Relaxed crystal structures

Sr2NbHO3 (Immm), relaxed in r2SCAN:
{"group": "Immm", "cell": {"a": 3.745, "b": 4.07, "c": 13.013}, "sites": [["Sr", "4i", 0, 0, 0.3505], ["Nb", "2a", 0, 0, 0], ["O", "2d", 0.5, 0, 0.5], ["O", "4i", 0, 0, 0.1625], ["H", "2b", 0, 0.5, 0.5]]}

Sr3V2H2O5 (I4/mmm), relaxed in r2SCAN:
{"group": "I4/mmm", "cell": {"a": 3.934, "c": 20.649}, "sites": [["Sr", "2b", 0, 0, 0.5], ["Sr", "4e", 0, 0, 0.3278], ["V", "4e", 0, 0, 0.0934], ["O", "2a", 0, 0, 0], ["O", "8g", 0, 0.5, 0.0995], ["H", "4e", 0, 0, 0.1993]]}

Sr2NiH2O2 (I4/mmm), relaxed in r2SCAN:
{"group": "I4/mmm", "cell": {"a": 3.599, "c": 13.01}, "sites": [["Sr", "4e", 0, 0, 0.3511], ["Ni", "2a", 0, 0, 0], ["O", "4e", 0, 0, 0.1576], ["H", "4c", 0, 0.5, 0]]}

Sr2MgH2O2 (I4/mmm), relaxed in r2SCAN:
{"group": "I4/mmm", "cell": {"a": 3.757, "c": 13.026}, "sites": [["Sr", "4e", 0, 0, 0.3474], ["Mg", "2a", 0, 0, 0], ["O", "4e", 0, 0, 0.1594], ["H", "4c", 0, 0.5, 0]]}

Sr2NiH2O2 (Fmmm), relaxed in r2SCAN:
{"group": "Fmmm", "cell": {"a": 8.573, "b": 7.212, "c": 6.854}, "sites": [["Sr", "8f", 0.25, 0.25, 0.25], ["Ni", "4a", 0, 0, 0], ["O", "8g", 0.2173, 0, 0], ["H", "8h", 0, 0.216, 0]]}

Sr2PdH2O2 (I4/mmm), relaxed in r2SCAN:
{"group": "I4/mmm", "cell": {"a": 3.648, "c": 13.446}, "sites": [["Sr", "4e", 0, 0, 0.3489], ["Pd", "2a", 0, 0, 0], ["O", "4e", 0, 0, 0.1639], ["H", "4c", 0, 0.5, 0]]}
